Relaxed structures from a DFT study of CH3CHCCCH2 adsorbed on Ru/Si-terminated CsCl-type RuSi(110)

They can include metastable forms and reference structures, such as a clean host or a free molecule. Learned potentials proposed many of the starting structures, and made any amorphous part.

A slab (C5H6Ru32Si32), relaxed in rev-vdW-DF2 with the first 32 atoms held:
75
Lattice="10.1525 0 0 -3.3842 9.5719 0 0 0 22.5" pbc="T T F"
Ru 0.846 1.196 6
Si 3.384 1.196 6
Ru 5.922 1.196 6
Si 8.46 1.196 6
Si 0 3.59 6
Ru 2.538 3.59 6
Si 5.076 3.59 6
Ru 7.614 3.59 6
Ru -0.846 5.982 6
Si 1.692 5.982 6
Ru 4.23 5.982 6
Si 6.768 5.982 6
Si -1.692 8.375 6
Ru 0.846 8.375 6
Si 3.384 8.375 6
Ru 5.922 8.375 6
Si 0 0 8.072
Ru 2.538 0 8.072
Si 5.076 0 8.072
Ru 7.614 0 8.072
Ru -0.846 2.393 8.072
Si 1.692 2.393 8.072
Ru 4.23 2.393 8.072
Si 6.768 2.393 8.072
Si -1.692 4.786 8.072
Ru 0.846 4.786 8.072
Si 3.384 4.786 8.072
Ru 5.922 4.786 8.072
Ru -2.538 7.179 8.072
Si 0 7.179 8.072
Ru 2.538 7.179 8.072
Si 5.076 7.179 8.072
Ru 0.845 1.196 10.072
Ru 5.922 1.196 10.055
Ru 2.534 3.597 10.083
Ru 7.596 3.605 10.085
Ru -0.845 5.981 10.086
Ru 0.866 8.358 10.087
Ru 5.924 8.366 10.082
Si 3.369 1.178 10.155
Si 8.475 1.214 10.155
Si 0 3.59 10.165
Si 5.071 3.586 10.197
Si 1.689 5.987 10.225
Ru 4.228 5.981 10.173
Si 6.769 5.975 10.228
Si -1.692 8.375 10.163
Si 3.392 8.379 10.197
Ru 7.634 0.08 12.075
Ru 4.21 2.313 12.075
Ru -0.821 2.41 12.112
Ru 0.814 4.755 12.128
Ru -2.503 7.213 12.125
Ru -0.874 9.554 12.111
Si 5.056 0.006 12.234
Si 6.785 2.384 12.236
Ru 5.971 4.673 12.207
Ru 2.491 7.285 12.208
Si 0.011 0.047 12.315
Si 1.679 2.347 12.31
Si 3.256 4.644 12.307
Si 8.442 4.799 12.283
Si 0.021 7.173 12.295
Si 5.215 7.336 12.321
C 4.34 5.251 13.713
C 4.119 6.717 13.713
C 5.344 4.61 14.45
C 3.072 7.328 14.413
H 5.244 3.527 14.584
H 3.113 8.391 14.66
H 2.445 6.709 15.064
H 6.379 6.364 15.204
C 6.188 5.316 15.476
H 7.155 4.809 15.604
H 5.676 5.306 16.455

A slab (C5H6Ru32Si32), relaxed in rev-vdW-DF2 with the first 32 atoms held:
75
Lattice="10.1525 0 0 -3.3842 9.5719 0 0 0 22.5" pbc="T T F"
Ru 0.846 1.196 6
Si 3.384 1.196 6
Ru 5.922 1.196 6
Si 8.46 1.196 6
Si 0 3.59 6
Ru 2.538 3.59 6
Si 5.076 3.59 6
Ru 7.614 3.59 6
Ru -0.846 5.982 6
Si 1.692 5.982 6
Ru 4.23 5.982 6
Si 6.768 5.982 6
Si -1.692 8.375 6
Ru 0.846 8.375 6
Si 3.384 8.375 6
Ru 5.922 8.375 6
Si 0 0 8.072
Ru 2.538 0 8.072
Si 5.076 0 8.072
Ru 7.614 0 8.072
Ru -0.846 2.393 8.072
Si 1.692 2.393 8.072
Ru 4.23 2.393 8.072
Si 6.768 2.393 8.072
Si -1.692 4.786 8.072
Ru 0.846 4.786 8.072
Si 3.384 4.786 8.072
Ru 5.922 4.786 8.072
Ru -2.538 7.179 8.072
Si 0 7.179 8.072
Ru 2.538 7.179 8.072
Si 5.076 7.179 8.072
Ru 0.865 1.178 10.086
Ru 5.92 1.194 10.092
Ru 2.545 3.585 10.062
Ru 7.614 3.588 10.071
Ru -0.848 5.991 10.083
Ru 4.208 5.997 10.088
Ru 5.922 8.375 10.082
Si 3.392 1.199 10.197
Si 8.463 1.196 10.161
Si -0.016 3.575 10.155
Si 5.09 3.605 10.169
Si 1.684 5.981 10.195
Si 6.767 5.984 10.16
Si -1.694 8.382 10.226
Ru 0.846 8.377 10.172
Si 3.392 8.372 10.223
Ru 7.658 0.038 12.125
Ru 9.278 2.375 12.111
Ru 4.238 2.464 12.1
Ru 0.834 4.708 12.076
Ru 5.958 4.814 12.11
Ru 7.577 7.149 12.124
Ru 2.495 0.115 12.216
Si 1.649 2.39 12.206
Si 3.413 4.79 12.22
Ru 2.586 7.08 12.206
Si 5.222 0.132 12.304
Si 6.78 2.449 12.294
Si 8.457 4.74 12.318
Si -0.146 7.025 12.313
Si 5.057 7.199 12.299
Si -3.357 9.562 12.31
C 0.952 7.648 13.697
C 0.735 9.115 13.704
C 3.097 0.161 14.443
H 3.879 2.197 14.435
C 1.997 7.039 14.404
H 1.95 5.978 14.658
C 3.223 1.537 15.044
H -0.917 9.043 15.022
H 2.622 7.661 15.054
H 2.252 2.039 15.161
H 3.693 1.461 16.041

A slab (C5H6Ru32Si32), relaxed in rev-vdW-DF2 with the first 32 atoms held:
75
Lattice="10.1525 0 0 -3.3842 9.5719 0 0 0 22.5" pbc="T T F"
Ru 0.846 1.196 6
Si 3.384 1.196 6
Ru 5.922 1.196 6
Si 8.46 1.196 6
Si 0 3.59 6
Ru 2.538 3.59 6
Si 5.076 3.59 6
Ru 7.614 3.59 6
Ru -0.846 5.982 6
Si 1.692 5.982 6
Ru 4.23 5.982 6
Si 6.768 5.982 6
Si -1.692 8.375 6
Ru 0.846 8.375 6
Si 3.384 8.375 6
Ru 5.922 8.375 6
Si 0 0 8.072
Ru 2.538 0 8.072
Si 5.076 0 8.072
Ru 7.614 0 8.072
Ru -0.846 2.393 8.072
Si 1.692 2.393 8.072
Ru 4.23 2.393 8.072
Si 6.768 2.393 8.072
Si -1.692 4.786 8.072
Ru 0.846 4.786 8.072
Si 3.384 4.786 8.072
Ru 5.922 4.786 8.072
Ru -2.538 7.179 8.072
Si 0 7.179 8.072
Ru 2.538 7.179 8.072
Si 5.076 7.179 8.072
Ru 0.837 1.185 10.084
Ru 5.896 1.208 10.082
Ru 2.534 3.585 10.078
Ru 7.626 3.584 10.072
Ru -0.853 5.996 10.102
Ru 4.25 5.975 10.133
Ru 0.832 8.386 10.088
Si 3.371 1.194 10.178
Si 8.463 1.207 10.157
Si 0.007 3.594 10.182
Si 5.059 3.562 10.159
Si 1.697 5.984 10.172
Si 6.779 5.961 10.245
Ru 5.929 8.334 10.15
Si -1.688 8.373 10.198
Si 3.365 8.386 10.171
Ru 2.513 0.018 12.127
Ru 7.588 0.089 12.104
Ru -0.828 2.387 12.124
Ru 4.184 2.401 12.127
Ru 0.888 4.795 12.127
Ru 2.494 7.193 12.121
Si 5.065 0.007 12.242
Si 10.145 -0.001 12.198
Ru 5.974 4.656 12.159
Si -1.622 4.755 12.217
Ru -2.459 7.123 12.23
Si 1.683 2.407 12.25
Si 6.78 2.409 12.285
Si 3.438 4.834 12.258
Si -0.016 7.168 12.319
Si 4.89 7.397 12.4
C 5.937 6.664 13.79
C 5.562 5.3 14.077
C 7.063 7.323 14.365
H 4.59 2.812 14.546
H 6.985 8.386 14.607
H 7.681 6.744 15.06
C 5.145 4.777 15.244
C 4.729 3.367 15.496
H 5.487 2.817 16.082
H 3.784 3.319 16.062
H 5.103 5.455 16.109

A slab (C5H6Ru32Si32), relaxed in rev-vdW-DF2 with the first 32 atoms held:
75
Lattice="10.1525 0 0 -3.3842 9.5719 0 0 0 22.5" pbc="T T F"
Ru 0.846 1.196 6
Si 3.384 1.196 6
Ru 5.922 1.196 6
Si 8.46 1.196 6
Si 0 3.59 6
Ru 2.538 3.59 6
Si 5.076 3.59 6
Ru 7.614 3.59 6
Ru -0.846 5.982 6
Si 1.692 5.982 6
Ru 4.23 5.982 6
Si 6.768 5.982 6
Si -1.692 8.375 6
Ru 0.846 8.375 6
Si 3.384 8.375 6
Ru 5.922 8.375 6
Si 0 0 8.072
Ru 2.538 0 8.072
Si 5.076 0 8.072
Ru 7.614 0 8.072
Ru -0.846 2.393 8.072
Si 1.692 2.393 8.072
Ru 4.23 2.393 8.072
Si 6.768 2.393 8.072
Si -1.692 4.786 8.072
Ru 0.846 4.786 8.072
Si 3.384 4.786 8.072
Ru 5.922 4.786 8.072
Ru -2.538 7.179 8.072
Si 0 7.179 8.072
Ru 2.538 7.179 8.072
Si 5.076 7.179 8.072
Ru 0.854 1.212 10.083
Ru 5.908 1.201 10.103
Ru 2.579 3.6 10.149
Ru 7.622 3.583 10.073
Ru -0.86 6.002 10.079
Ru 4.248 5.968 10.129
Ru 0.835 8.386 10.089
Ru 5.922 8.387 10.075
Si 3.388 1.194 10.199
Si 8.459 1.188 10.182
Si -0.01 3.586 10.158
Si 5.099 3.591 10.246
Si 1.678 5.995 10.173
Si 6.79 6.007 10.164
Si -1.695 8.388 10.172
Si 3.385 8.368 10.172
Ru 2.511 0.012 12.124
Ru -0.836 2.38 12.123
Ru 0.755 4.779 12.107
Ru 2.518 7.204 12.122
Ru 7.595 7.227 12.115
Ru 4.231 9.529 12.128
Ru 4.306 2.34 12.23
Si 6.821 2.341 12.21
Si 1.69 2.395 12.197
Ru 6.059 4.776 12.168
Si -0.011 7.183 12.249
Si 5.07 0.006 12.307
Si 10.133 0.005 12.258
Si 8.449 4.787 12.302
Si 5.059 7.113 12.26
Si 3.12 4.872 12.42
C 4.153 4.121 13.815
C 5.314 4.935 14.087
C 3.904 2.84 14.396
H 2.848 2.586 14.544
H 5.884 2.446 15.203
C 5.671 5.547 15.228
H 6.563 6.172 15.291
C 4.828 2.247 15.433
H 4.684 1.16 15.504
H 5.07 5.439 16.137
H 4.614 2.677 16.427
